Relaxed crystal structures

SrGaO (P4/nmm), relaxed in r2SCAN:
{"group": "P4/nmm", "origin": 2, "cell": {"a": 4.825, "c": 5.263}, "sites": [["Sr", "2a", 0.75, 0.25, 0], ["Ga", "2c", 0.25, 0.25, 0.4803], ["O", "2c", 0.25, 0.25, 0.1174]]}

SrGaO (R-3m), relaxed in r2SCAN:
{"group": "R-3m", "cell": {"a": 4.4, "c": 20.62}, "sites": [["Sr", "6c", 0, 0, 0.3966], ["Ga", "6c", 0, 0, 0.1794], ["O", "6c", 0, 0, 0.2771]]}

SrGaO (P21/m), relaxed in r2SCAN:
{"group": "P2_1/m", "cell": {"a": 7.249, "b": 4.047, "c": 7.511, "beta": 103.79}, "sites": [["Sr", "2e", 0.831, 0.75, 0.3308], ["Sr", "2e", 0.3304, 0.75, 0.3138], ["Ga", "2e", 0.9525, 0.25, 0.072], ["Ga", "2e", 0.5839, 0.25, 0.0734], ["O", "2e", 0.0869, 0.25, 0.3367], ["O", "2e", 0.5837, 0.25, 0.343]]}

SrGaO (P4/nmm), relaxed in r2SCAN:
{"group": "P4/nmm", "origin": 2, "cell": {"a": 3.701, "c": 15.948}, "sites": [["Ga", "2a", 0.75, 0.25, 0], ["Ga", "2c", 0.25, 0.25, 0.1265], ["O", "2c", 0.25, 0.25, 0.2654], ["Sr", "2c", 0.25, 0.25, 0.7433], ["Sr", "2c", 0.25, 0.25, 0.4203], ["O", "2c", 0.25, 0.25, 0.5823]]}

SrGaO (P63/mmc), relaxed in r2SCAN:
{"group": "P6_3/mmc", "cell": {"a": 4.313, "c": 14.624}, "sites": [["Ga", "2c", "1/3", "2/3", 0.25], ["Ga", "2b", 0, 0, 0.25], ["O", "4f", "1/3", "2/3", 0.0802], ["Sr", "4f", "1/3", "2/3", 0.9111]]}

SrGaO (C2/m), relaxed in r2SCAN:
{"group": "C2/m", "cell": {"a": 6.364, "b": 10.945, "c": 39.171, "beta": 88.43}, "sites": [["Ga", "4i", 0.1953, 0, 0.015], ["O", "4i", 0.8815, 0, 0.0301], ["O", "8j", 0.2967, 0.1361, 0.0361], ["Sr", "4i", 0.4849, 0, 0.0734], ["Sr", "8j", 0.4645, 0.318, 0.0659], ["O", "4i", 0.1387, 0, 0.1084], ["O", "8j", 0.1418, 0.3312, 0.1062], ["Sr", "4i", 0.8061, 0, 0.1448], ["Sr", "8j", 0.7958, 0.333, 0.1449], ["O", "4i", 0.4593, 0, 0.1826], ["O", "8j", 0.4609, 0.332, 0.1829], ["Sr", "4i", 0.1183, 0, 0.22], ["Sr", "8j", 0.1208, 0.3334, 0.2213], ["O", "4i", 0.7836, 0, 0.2504], ["O", "8j", 0.7823, 0.3351, 0.2575], ["Sr", "4i", 0.7853, 0, 0.3054], ["Ga", "8j", 0.7832, 0.3779, 0.3015], ["Ga", "8j", 1.0266, 0.2503, 0.3427], ["Sr", "4i", 0.2704, 0, 0.3785], ["Ga", "8j", 0.2696, 0.3815, 0.3825], ["Ga", "8j", 1.0129, 0.2501, 0.4214], ["Sr", "4i", 0.7564, 0, 0.461], ["Ga", "8j", 0.7566, 0.3835, 0.4598], ["Ga", "4h", 0, 0.2501, 0.5]]}

SrGaO (C2/m), relaxed in r2SCAN:
{"group": "C2/m", "cell": {"a": 11.603, "b": 4.451, "c": 10.176, "beta": 114.59}, "sites": [["Ga", "4i", 0.1084, 0, 0.0811], ["Ga", "4i", 0.7036, 0, 0.2091], ["O", "4i", 0.8871, 0, 0.3166], ["O", "4i", 0.6475, 0, 0.3678], ["Sr", "4i", 0.4087, 0, 0.1823], ["Sr", "4i", 0.1222, 0, 0.4431]]}

SrGaO (C2/m), relaxed in r2SCAN:
{"group": "C2/m", "cell": {"a": 6.43, "b": 10.608, "c": 29.942, "beta": 93.12}, "sites": [["Sr", "2a", 0, 0, 0], ["Sr", "4g", 0, 0.3328, 0], ["O", "4i", 0.68, 0, 0.0497], ["O", "8j", 0.6804, 0.3335, 0.0503], ["Sr", "4i", 0.3665, 0, 0.1003], ["Sr", "8j", 0.3573, 0.3345, 0.1001], ["O", "4i", 0.0307, 0, 0.1506], ["O", "8j", 0.0466, 0.3372, 0.15], ["Sr", "4i", 0.7357, 0, 0.2091], ["Sr", "8j", 0.7087, 0.3342, 0.1967], ["O", "4i", 0.4269, 0, 0.2561], ["O", "8j", 0.4258, 0.2902, 0.2449], ["Ga", "8j", 0.4523, 0.166, 0.2892], ["Ga", "8j", 0.2128, 0.2492, 0.3487], ["Sr", "4i", 0.4722, 0, 0.3944], ["Ga", "8j", 0.4734, 0.3839, 0.3956], ["Ga", "8j", 0.2354, 0.2502, 0.4483], ["Sr", "2c", 0, 0, 0.5], ["Ga", "4h", 0, 0.3829, 0.5]]}

SrGaO (P21/m), relaxed in r2SCAN:
{"group": "P2_1/m", "cell": {"a": 3.676, "b": 3.669, "c": 101.657, "beta": 89.29}, "sites": [["Ga", "2e", 0.2366, 0.25, 0.0045], ["Ga", "2e", 1.0025, 0.25, 0.0306], ["Ga", "2e", 0.7822, 0.25, 0.0569], ["Ga", "2e", 0.5633, 0.25, 0.0829], ["Ga", "2e", 0.3317, 0.25, 0.1089], ["Ga", "2e", 1.1516, 0.25, 0.1345], ["Ga", "2e", 0.8542, 0.25, 0.162], ["Ga", "2e", 0.5321, 0.75, 0.0217], ["Ga", "2e", 0.3108, 0.75, 0.0479], ["Ga", "2e", 0.091, 0.75, 0.0742], ["Ga", "2e", 0.856, 0.75, 0.1002], ["Ga", "2e", 0.6731, 0.75, 0.1265], ["Ga", "2e", 0.3563, 0.75, 0.1525], ["O", "2e", 0.8573, 0.25, 0.1843], ["Sr", "2e", 0.3557, 0.75, 0.1837], ["O", "2e", 0.3473, 0.75, 0.209], ["Sr", "2e", 0.8474, 0.25, 0.2091], ["O", "2e", 0.8385, 0.25, 0.2344], ["Sr", "2e", 0.3386, 0.75, 0.2344], ["O", "2e", 0.3297, 0.75, 0.2597], ["Sr", "2e", 0.8298, 0.25, 0.2597], ["O", "2e", 0.821, 0.25, 0.285], ["Sr", "2e", 0.3211, 0.75, 0.285], ["O", "2e", 0.3125, 0.75, 0.3103], ["Sr", "2e", 0.8125, 0.25, 0.3103], ["O", "2e", 0.8039, 0.25, 0.3356], ["Sr", "2e", 0.304, 0.75, 0.3356], ["O", "2e", 0.2955, 0.75, 0.3609], ["Sr", "2e", 0.7956, 0.25, 0.3609], ["O", "2e", 0.7871, 0.25, 0.3862], ["Sr", "2e", 0.2872, 0.75, 0.3862], ["O", "2e", 0.2788, 0.75, 0.4115], ["Sr", "2e", 0.7788, 0.25, 0.4115], ["O", "2e", 0.7705, 0.25, 0.4368], ["Sr", "2e", 0.2706, 0.75, 0.4368], ["O", "2e", 0.2623, 0.75, 0.4621], ["Sr", "2e", 0.7623, 0.25, 0.4621], ["O", "2e", 0.7541, 0.25, 0.4874], ["Sr", "2e", 0.2541, 0.75, 0.4874]]}

SrGaO (P21/m), relaxed in r2SCAN:
{"group": "P2_1/m", "cell": {"a": 3.691, "b": 3.672, "c": 23.515, "beta": 84.92}, "sites": [["Ga", "2e", 0.2311, 0.25, 0.0129], ["Ga", "2e", 0.4478, 0.75, 0.0922], ["Ga", "2e", 0.9344, 0.25, 0.1322], ["O", "2e", 0.9063, 0.25, 0.2279], ["Sr", "2e", 0.4035, 0.75, 0.2255], ["Sr", "2e", 0.8424, 0.25, 0.3357], ["O", "2e", 0.3428, 0.75, 0.3353], ["O", "2e", 0.7809, 0.25, 0.4453], ["Sr", "2e", 0.2809, 0.75, 0.4452]]}

SrGaO (P2/m), relaxed in r2SCAN:
{"group": "P2/m", "cell": {"a": 6.655, "b": 4.289, "c": 8.77, "beta": 102.8}, "sites": [["Ga", "2m", 0.8722, 0, 0.0911], ["Ga", "2n", 0.6626, 0.5, 0.1086], ["O", "2n", 0.5853, 0.5, 0.3146], ["O", "2m", 0.0923, 0, 0.3221], ["Sr", "2n", 0.2138, 0.5, 0.2247], ["Sr", "2m", 0.7441, 0, 0.3966]]}

SrGaO (P21/m), relaxed in r2SCAN:
{"group": "P2_1/m", "cell": {"a": 5.261, "b": 3.712, "c": 44.515, "beta": 93.35}, "sites": [["Sr", "2e", 0.0991, 0.25, 0.1957], ["Sr", "2e", 0.1391, 0.25, 0.2766], ["Sr", "2e", 0.1794, 0.25, 0.3579], ["Sr", "2e", 0.2198, 0.25, 0.4391], ["Sr", "2e", 0.2601, 0.25, 0.5203], ["Sr", "2e", 0.3004, 0.25, 0.6015], ["Sr", "2e", 0.3407, 0.25, 0.6826], ["Sr", "2e", 0.3809, 0.25, 0.7639], ["Ga", "2e", 0.0252, 0.25, 0.041], ["Ga", "2e", 0.1677, 0.25, 0.8655], ["Ga", "2e", 0.4569, 0.25, 0.9162], ["Ga", "2e", 0.5282, 0.25, 0.0438], ["Ga", "2e", 0.5803, 0.25, 0.1575], ["Ga", "2e", 0.6946, 0.25, 0.8656], ["Ga", "2e", 0.7298, 0.25, 0.9909], ["Ga", "2e", 0.962, 0.25, 0.9185], ["O", "2e", 0.601, 0.25, 0.2005], ["O", "2e", 0.6395, 0.25, 0.2775], ["O", "2e", 0.6796, 0.25, 0.3582], ["O", "2e", 0.7198, 0.25, 0.4392], ["O", "2e", 0.7601, 0.25, 0.5204], ["O", "2e", 0.8004, 0.25, 0.6017], ["O", "2e", 0.841, 0.25, 0.6832], ["O", "2e", 0.8819, 0.25, 0.7654]]}

SrGaO (P4/nmm), relaxed in r2SCAN:
{"group": "P4/nmm", "origin": 2, "cell": {"a": 3.646, "c": 97.304}, "sites": [["Ga", "2c", 0.25, 0.25, 0.0176], ["Ga", "2c", 0.25, 0.25, 0.0429], ["Ga", "2c", 0.25, 0.25, 0.07], ["Ga", "2c", 0.25, 0.25, 0.1112], ["Ga", "2c", 0.25, 0.25, 0.1382], ["Ga", "2c", 0.25, 0.25, 0.1634], ["Ga", "2c", 0.25, 0.25, 0.9906], ["Ga", "2c", 0.25, 0.25, 0.9493], ["Ga", "2c", 0.25, 0.25, 0.9222], ["Ga", "2c", 0.25, 0.25, 0.897], ["Ga", "2c", 0.25, 0.25, 0.87], ["Ga", "2c", 0.25, 0.25, 0.8275], ["Sr", "2c", 0.25, 0.25, 0.1949], ["O", "2c", 0.25, 0.25, 0.8048], ["O", "2c", 0.25, 0.25, 0.2215], ["Sr", "2c", 0.25, 0.25, 0.7785], ["Sr", "2c", 0.25, 0.25, 0.248], ["O", "2c", 0.25, 0.25, 0.752], ["O", "2c", 0.25, 0.25, 0.2746], ["Sr", "2c", 0.25, 0.25, 0.7254], ["Sr", "2c", 0.25, 0.25, 0.3011], ["O", "2c", 0.25, 0.25, 0.6989], ["O", "2c", 0.25, 0.25, 0.3276], ["Sr", "2c", 0.25, 0.25, 0.6724], ["Sr", "2c", 0.25, 0.25, 0.3541], ["O", "2c", 0.25, 0.25, 0.6459], ["O", "2c", 0.25, 0.25, 0.3807], ["Sr", "2c", 0.25, 0.25, 0.6193], ["Sr", "2c", 0.25, 0.25, 0.4072], ["O", "2c", 0.25, 0.25, 0.5928], ["O", "2c", 0.25, 0.25, 0.4337], ["Sr", "2c", 0.25, 0.25, 0.5663], ["Sr", "2c", 0.25, 0.25, 0.4602], ["O", "2c", 0.25, 0.25, 0.5398], ["O", "2c", 0.25, 0.25, 0.4867], ["Sr", "2c", 0.25, 0.25, 0.5133]]}
